Relaxed structures from a DFT study of SiHCl3 adsorbed on Si(100)-(2×1), with one NH2 and one H on each dimer, and every NH2 on the same side of the row

They can include metastable forms and reference structures, such as a clean host or a free molecule. Learned potentials proposed many of the starting structures, and made any amorphous part.

A slab (Cl3H29N4Si57), relaxed in r2SCAN+rVV10 with the first 32 atoms held:
93
Lattice="10.8715 0 0 0 10.8715 0 0 0 32" pbc="T T F"
H 0.806 0.806 5.006
H 6.239 0.804 5
H 1.912 1.912 5.006
H 7.35 1.914 5
H 3.524 3.524 5.006
H 8.957 3.522 5
H 4.63 4.63 5.006
H 10.068 4.632 5
H 0.804 6.239 5
H 6.242 6.242 5.006
H 7.348 7.348 5.006
H 1.914 7.35 5
H 3.522 8.957 5
H 8.959 8.959 5.006
H 4.632 10.068 5
H 10.066 10.066 5.006
Si 0 0 5.928
Si 5.436 0 5.928
Si 2.718 2.718 5.928
Si 8.154 2.718 5.928
Si 0 5.436 5.928
Si 5.436 5.436 5.928
Si 2.718 8.154 5.928
Si 8.154 8.154 5.928
Si 4.077 1.359 7.287
Si 9.513 1.359 7.287
Si 1.359 4.077 7.287
Si 6.795 4.077 7.287
Si 4.077 6.795 7.287
Si 9.513 6.795 7.287
Si 1.359 9.513 7.287
Si 6.795 9.513 7.287
Si 8.133 0.025 8.646
Si 5.463 2.701 8.645
Si 10.845 2.741 8.643
Si 8.168 5.412 8.643
Si 2.697 5.46 8.645
Si 0.028 8.136 8.644
Si 5.413 8.175 8.644
Si 2.739 10.841 8.64
Si 1.35 1.344 9.909
Si 4.088 4.09 9.923
Si 6.788 6.791 9.926
Si 9.521 9.519 9.921
Si 6.801 1.367 10.084
Si 9.501 4.074 10.078
Si 1.368 6.802 10.083
Si 4.074 9.506 10.082
Si 2.737 2.688 11.196
Si 8.173 8.139 11.22
Si 10.868 0.007 11.259
Si 5.428 5.453 11.274
Si 8.157 2.719 11.502
Si 10.864 5.439 11.455
Si 2.729 8.148 11.503
Si 5.444 10.864 11.463
Si 1.423 3.973 12.639
Si 4.013 1.419 12.708
Si 6.721 4.158 12.747
Si 9.452 6.866 12.727
Si 6.885 9.431 12.68
Si 1.284 9.58 12.735
Si 9.589 1.294 12.77
Si 4.168 6.751 12.803
Si 2.227 0.501 13.935
Si 4.929 3.199 13.943
Si 3.199 4.88 13.87
Si 10.351 8.673 13.943
Si 0.547 2.23 13.965
Si 7.665 5.947 13.959
Si 6.006 7.698 14.014
Si 8.611 10.382 13.967
H 2.604 0.148 15.341
H 5.269 2.819 15.343
H 10.737 8.279 15.336
H 8.054 5.571 15.354
N 2.553 5.212 15.547
H 1.949 6.033 15.53
N 7.973 10.845 15.5
N 0.352 2.794 15.612
N 5.851 8.294 15.634
H 10.406 3.349 15.832
H 1.948 4.429 15.826
H 4.931 5.519 15.767
H 5.091 8.929 15.84
H 7.386 10.155 15.959
H 8.544 0.47 16.166
H 0.521 2.135 16.361
H 5.959 7.646 16.41
Si 4.024 5.561 16.939
Cl 2.976 7.305 17.436
Cl 3.465 3.795 17.873
Cl 5.693 5.984 18.246

A slab (Cl3H29N4Si57), relaxed in r2SCAN+rVV10 with the first 32 atoms held:
93
Lattice="10.8715 0 0 0 10.8715 0 0 0 32" pbc="T T F"
H 0.806 0.806 5.006
H 6.239 0.804 5
H 1.912 1.912 5.006
H 7.35 1.914 5
H 3.524 3.524 5.006
H 8.957 3.522 5
H 4.63 4.63 5.006
H 10.068 4.632 5
H 0.804 6.239 5
H 6.242 6.242 5.006
H 7.348 7.348 5.006
H 1.914 7.35 5
H 3.522 8.957 5
H 8.959 8.959 5.006
H 4.632 10.068 5
H 10.066 10.066 5.006
Si 0 0 5.928
Si 5.436 0 5.928
Si 2.718 2.718 5.928
Si 8.154 2.718 5.928
Si 0 5.436 5.928
Si 5.436 5.436 5.928
Si 2.718 8.154 5.928
Si 8.154 8.154 5.928
Si 4.077 1.359 7.287
Si 9.513 1.359 7.287
Si 1.359 4.077 7.287
Si 6.795 4.077 7.287
Si 4.077 6.795 7.287
Si 9.513 6.795 7.287
Si 1.359 9.513 7.287
Si 6.795 9.513 7.287
Si 8.132 0.025 8.646
Si 5.461 2.696 8.645
Si 10.846 2.74 8.642
Si 8.176 5.409 8.642
Si 2.696 5.459 8.644
Si 0.023 8.135 8.645
Si 5.415 8.176 8.641
Si 2.736 10.851 8.645
Si 1.349 1.357 9.924
Si 4.081 4.079 9.92
Si 6.793 6.791 9.915
Si 9.517 9.52 9.925
Si 6.8 1.365 10.088
Si 9.504 4.066 10.081
Si 1.359 6.796 10.079
Si 4.081 9.516 10.074
Si 2.721 2.712 11.227
Si 5.441 5.436 11.244
Si 8.162 8.143 11.226
Si 10.865 0.008 11.262
Si 5.443 0 11.477
Si 8.162 2.707 11.506
Si 0 5.421 11.463
Si 2.732 8.153 11.469
Si 4.006 1.431 12.72
Si 1.443 4.011 12.705
Si 6.723 4.149 12.74
Si 4.165 6.739 12.728
Si 9.447 6.85 12.708
Si 6.882 9.436 12.709
Si 1.306 9.581 12.716
Si 9.593 1.288 12.787
Si 2.218 0.504 13.94
Si 4.893 3.248 13.92
Si 7.653 5.948 13.944
Si 10.387 8.64 13.905
Si 0.542 2.244 13.98
Si 3.212 4.97 13.953
Si 5.96 7.674 13.972
Si 8.661 10.33 13.971
H 2.602 0.125 15.338
H 5.199 2.888 15.335
H 8.05 5.582 15.34
H 10.752 8.265 15.31
N 0.317 2.791 15.619
N 2.899 5.449 15.596
N 5.677 8.212 15.61
N 8.135 10.637 15.608
H 2.429 6.335 15.732
H 5.062 9.01 15.714
H 7.582 2.514 15.773
H 10.643 3.633 15.752
H 7.465 9.952 15.95
H 2.474 4.749 16.192
H 0.057 2.117 16.327
H 5.394 7.497 16.27
H 8.869 10.738 16.299
Si 7.214 2.397 17.182
Cl 5.722 1.065 17.555
Cl 6.607 4.22 17.868
Cl 8.863 1.854 18.276

A slab (Cl3H29N4Si57), relaxed in r2SCAN+rVV10 with the first 32 atoms held:
93
Lattice="10.8715 0 0 0 10.8715 0 0 0 32" pbc="T T F"
H 0.806 0.806 5.006
H 6.239 0.804 5
H 1.912 1.912 5.006
H 7.35 1.914 5
H 3.524 3.524 5.006
H 8.957 3.522 5
H 4.63 4.63 5.006
H 10.068 4.632 5
H 0.804 6.239 5
H 6.242 6.242 5.006
H 7.348 7.348 5.006
H 1.914 7.35 5
H 3.522 8.957 5
H 8.959 8.959 5.006
H 4.632 10.068 5
H 10.066 10.066 5.006
Si 0 0 5.928
Si 5.436 0 5.928
Si 2.718 2.718 5.928
Si 8.154 2.718 5.928
Si 0 5.436 5.928
Si 5.436 5.436 5.928
Si 2.718 8.154 5.928
Si 8.154 8.154 5.928
Si 4.077 1.359 7.287
Si 9.513 1.359 7.287
Si 1.359 4.077 7.287
Si 6.795 4.077 7.287
Si 4.077 6.795 7.287
Si 9.513 6.795 7.287
Si 1.359 9.513 7.287
Si 6.795 9.513 7.287
Si 8.132 0.025 8.645
Si 5.462 2.702 8.645
Si 10.846 2.741 8.642
Si 8.167 5.414 8.644
Si 2.697 5.461 8.645
Si 0.028 8.135 8.644
Si 5.412 8.175 8.645
Si 2.741 10.839 8.64
Si 1.351 1.345 9.906
Si 4.088 4.091 9.924
Si 6.788 6.794 9.929
Si 9.519 9.518 9.92
Si 6.796 1.363 10.083
Si 9.501 4.075 10.076
Si 1.369 6.803 10.084
Si 4.073 9.504 10.085
Si 2.735 2.69 11.196
Si 8.168 8.147 11.225
Si 10.87 0.005 11.252
Si 5.425 5.456 11.276
Si 8.155 2.716 11.493
Si 10.866 5.441 11.453
Si 2.728 8.147 11.509
Si 5.444 10.859 11.467
Si 1.424 3.977 12.64
Si 4.006 1.415 12.705
Si 6.722 4.155 12.739
Si 9.45 6.866 12.723
Si 6.893 9.443 12.698
Si 1.28 9.584 12.737
Si 9.594 1.295 12.756
Si 4.171 6.754 12.814
Si 2.218 0.506 13.94
Si 4.927 3.197 13.932
Si 3.199 4.88 13.875
Si 10.353 8.663 13.948
Si 0.539 2.238 13.961
Si 7.668 5.939 13.954
Si 6.02 7.697 14.02
Si 8.648 10.386 13.981
H 2.601 0.15 15.343
H 5.275 2.812 15.332
H 8.062 5.558 15.347
H 10.74 8.271 15.339
N 0.33 2.825 15.598
N 2.566 5.194 15.558
H 1.959 6.012 15.559
N 5.904 8.274 15.646
N 8.279 10.853 15.603
H 7.978 0.928 15.783
H 10.438 3.474 15.751
H 1.971 4.404 15.84
H 4.948 5.509 15.758
H 5.21 8.978 15.865
H 7.732 10.2 16.15
H 0.306 2.127 16.331
H 5.975 7.619 16.419
Si 4.056 5.539 16.941
Cl 3.011 7.277 17.455
Cl 3.509 3.766 17.865
Cl 5.74 5.954 18.231

A slab (Cl3H29N4Si57), relaxed in r2SCAN+rVV10 with the first 32 atoms held:
93
Lattice="10.8715 0 0 0 10.8715 0 0 0 32" pbc="T T F"
H 0.806 0.806 5.006
H 6.239 0.804 5
H 1.912 1.912 5.006
H 7.35 1.914 5
H 3.524 3.524 5.006
H 8.957 3.522 5
H 4.63 4.63 5.006
H 10.068 4.632 5
H 0.804 6.239 5
H 6.242 6.242 5.006
H 7.348 7.348 5.006
H 1.914 7.35 5
H 3.522 8.957 5
H 8.959 8.959 5.006
H 4.632 10.068 5
H 10.066 10.066 5.006
Si 0 0 5.928
Si 5.436 0 5.928
Si 2.718 2.718 5.928
Si 8.154 2.718 5.928
Si 0 5.436 5.928
Si 5.436 5.436 5.928
Si 2.718 8.154 5.928
Si 8.154 8.154 5.928
Si 4.077 1.359 7.287
Si 9.513 1.359 7.287
Si 1.359 4.077 7.287
Si 6.795 4.077 7.287
Si 4.077 6.795 7.287
Si 9.513 6.795 7.287
Si 1.359 9.513 7.287
Si 6.795 9.513 7.287
Si 8.134 0.024 8.643
Si 5.455 2.697 8.644
Si 10.85 2.739 8.645
Si 8.178 5.413 8.644
Si 2.694 5.461 8.644
Si 0.023 8.129 8.643
Si 5.411 8.177 8.642
Si 2.741 10.851 8.645
Si 1.362 1.361 9.925
Si 4.073 4.081 9.921
Si 6.792 6.794 9.915
Si 9.515 9.51 9.919
Si 6.795 1.361 10.077
Si 9.517 4.078 10.082
Si 1.357 6.794 10.084
Si 4.074 9.511 10.082
Si 2.713 2.729 11.246
Si 5.441 5.431 11.237
Si 8.15 8.153 11.231
Si 0.017 10.854 11.239
Si 8.158 2.715 11.476
Si 0.008 5.429 11.487
Si 2.723 8.144 11.484
Si 5.444 10.866 11.473
Si 9.598 1.278 12.704
Si 4.012 1.431 12.706
Si 6.734 4.151 12.728
Si 4.168 6.727 12.726
Si 9.43 6.859 12.71
Si 6.879 9.445 12.727
Si 1.301 9.576 12.745
Si 1.443 4.016 12.759
Si 2.216 0.532 13.923
Si 4.939 3.215 13.929
Si 7.644 5.948 13.948
Si 10.352 8.646 13.926
Si 0.471 2.233 13.962
Si 3.26 4.948 13.981
Si 5.95 7.672 13.973
Si 8.669 10.387 13.965
H 2.654 0.189 15.315
H 5.307 2.832 15.331
H 8.028 5.576 15.344
H 10.701 8.204 15.314
N 10.727 2.698 15.512
N 8.366 0.052 15.604
N 3.033 5.431 15.64
N 5.63 8.174 15.611
H 7.771 0.868 15.684
H 5.112 9.037 15.717
H 2.379 6.177 15.839
H 10.151 2.027 16.005
H 0.308 10.528 16.134
H 0.432 3.221 16.154
H 5.208 7.47 16.205
H 8.022 10.213 16.24
H 2.963 4.713 16.347
Cl 2.267 8.712 17.273
Si 0.722 10.038 17.446
Cl 10.04 9.11 18.372
Cl 1.34 0.74 18.581
